Relaxed structures: Fm-3m BaTe(100) on R-3m Bi2Se3(0001)

3 cells of BaTe(100) on 5 of Bi2Se3(0001), with [001] along [10-10]; the film is strained by +2.3% and −1.5% in the plane and +0.2% along its normal. The learned potential PET-MAD placed the film on the substrate, for up to three pairs of terminations. DFT then relaxed up to 6 Å on each side of the interface, with the rest of the substrate held and the rest of the film rigid, and the same atoms of each slab alone.

The interface (18 Ba, 30 Bi, 45 Se and 18 Te atoms), relaxed in r2SCAN+rVV10:
111
Lattice="0 7.1838 0 -10.3689 -3.5919 0 0 0 60.48" pbc="T T F"
Se -10.361 -3.585 6.717
Se -8.287 0.007 6.717
Se -4.139 0.007 6.717
Se -6.213 3.599 6.717
Se -2.066 3.599 6.717
Bi -8.289 -2.388 8.256
Bi -10.363 1.204 8.256
Bi -6.215 1.204 8.256
Bi -2.067 1.204 8.256
Bi -4.141 4.795 8.256
Se -10.364 -1.194 10.192
Se -6.216 -1.194 10.192
Se -8.29 2.398 10.192
Se -4.143 2.398 10.192
Se -2.069 5.99 10.192
Bi -8.295 0 12.111
Bi -4.148 0 12.111
Bi 0 0 12.111
Bi -6.221 3.592 12.111
Bi -2.074 3.592 12.111
Se -8.295 -2.395 13.67
Se -6.221 1.197 13.67
Se -2.074 1.197 13.67
Se -4.148 4.789 13.67
Se 0 4.789 13.67
Se -6.221 -1.197 16.416
Se -8.295 2.395 16.416
Se -4.148 2.395 16.416
Se 0 2.395 16.416
Se -2.074 5.986 16.416
Bi -8.295 0 17.975
Bi -4.148 0 17.975
Bi 0 0 17.975
Bi -6.221 3.592 17.975
Bi -2.074 3.592 17.975
Se -8.295 -2.395 19.911
Se -6.221 1.197 19.911
Se -2.074 1.197 19.911
Se -4.148 4.789 19.911
Se 0 4.789 19.911
Bi -6.221 -1.197 21.846
Bi -8.295 2.395 21.846
Bi -4.148 2.395 21.846
Bi 0 2.395 21.846
Bi -2.074 5.986 21.846
Se -8.295 0 23.405
Se -4.148 0 23.405
Se 0 0 23.405
Se -6.221 3.592 23.405
Se -2.074 3.592 23.405
Se -8.295 -2.395 26.152
Se -6.221 1.197 26.152
Se -2.074 1.197 26.152
Se -4.148 4.789 26.152
Se 0 4.789 26.152
Bi -6.221 -1.197 27.71
Bi -8.295 2.395 27.71
Bi -4.148 2.395 27.71
Bi 0 2.395 27.71
Bi -2.074 5.986 27.71
Se -4.134 -0.005 29.65
Se -0.014 0.022 29.63
Se -2.068 3.627 29.621
Se -8.304 -0.024 29.667
Se -6.221 3.56 29.682
Bi -10.356 1.186 31.54
Bi -2.082 1.195 31.52
Bi -8.304 -2.406 31.602
Bi -6.217 1.194 31.619
Bi -4.149 4.772 31.577
Se -0.002 2.432 33.142
Se -2.07 6.039 33.115
Se -6.228 -1.253 33.154
Se -8.279 2.359 33.168
Se -4.16 2.39 33.171
Ba -9.367 0.559 36.212
Ba -2.46 0.569 36.212
Ba -5.912 4.133 36.221
Te -9.373 -3.032 36.267
Te -5.912 0.577 36.286
Te -2.455 4.134 36.254
Ba -9.37 -3.032 39.723
Te -9.37 0.559 39.703
Ba -5.913 0.559 39.731
Te -2.457 0.557 39.703
Te -5.913 4.154 39.706
Ba -2.457 4.151 39.718
Te -9.37 -3.032 43.222
Ba -9.37 0.56 43.222
Te -5.914 0.56 43.222
Ba -2.458 0.56 43.222
Ba -5.914 4.152 43.222
Te -2.458 4.152 43.222
Ba -9.37 -3.032 46.739
Te -9.37 0.56 46.739
Ba -5.914 0.56 46.739
Te -2.458 0.56 46.739
Te -5.914 4.152 46.739
Ba -2.458 4.152 46.739
Te -9.366 -3.029 50.235
Te -5.91 0.563 50.235
Te -2.454 4.155 50.235
Ba -9.368 0.564 50.259
Ba -2.455 0.564 50.259
Ba -5.911 4.156 50.259
Ba -9.368 -3.03 53.654
Te -9.367 0.564 53.737
Ba -5.912 0.562 53.654
Te -2.454 0.564 53.737
Te -5.91 4.156 53.737
Ba -2.456 4.154 53.654

The strained slab of Fm-3m BaTe(100) alone (18 Ba and 18 Te atoms), relaxed in r2SCAN+rVV10:
36
Lattice="0 7.1838 0 -10.3689 -3.5919 0 0 0 30.72" pbc="T T F"
Te -9.369 -3.025 6.605
Te -5.912 0.567 6.605
Te -2.456 4.159 6.605
Ba -9.37 0.564 6.688
Ba -2.458 0.564 6.688
Ba -5.914 4.156 6.688
Ba -9.372 -3.029 10.081
Te -9.371 0.565 10.106
Ba -5.916 0.563 10.081
Te -2.458 0.565 10.106
Te -5.915 4.157 10.106
Ba -2.459 4.155 10.081
Te -9.372 -3.03 13.601
Ba -9.372 0.562 13.601
Te -5.915 0.562 13.601
Ba -2.459 0.562 13.601
Ba -5.915 4.154 13.601
Te -2.459 4.154 13.601
Ba -9.372 -3.03 17.118
Te -9.372 0.562 17.118
Ba -5.915 0.562 17.118
Te -2.459 0.562 17.118
Te -5.915 4.154 17.118
Ba -2.459 4.154 17.118
Te -9.368 -3.027 20.614
Ba -9.369 0.566 20.638
Te -5.912 0.565 20.614
Ba -2.457 0.566 20.638
Ba -5.913 4.158 20.638
Te -2.455 4.157 20.614
Ba -9.37 -3.027 24.032
Ba -5.914 0.564 24.032
Ba -2.457 4.156 24.032
Te -9.368 0.566 24.115
Te -2.456 0.566 24.115
Te -5.912 4.158 24.115
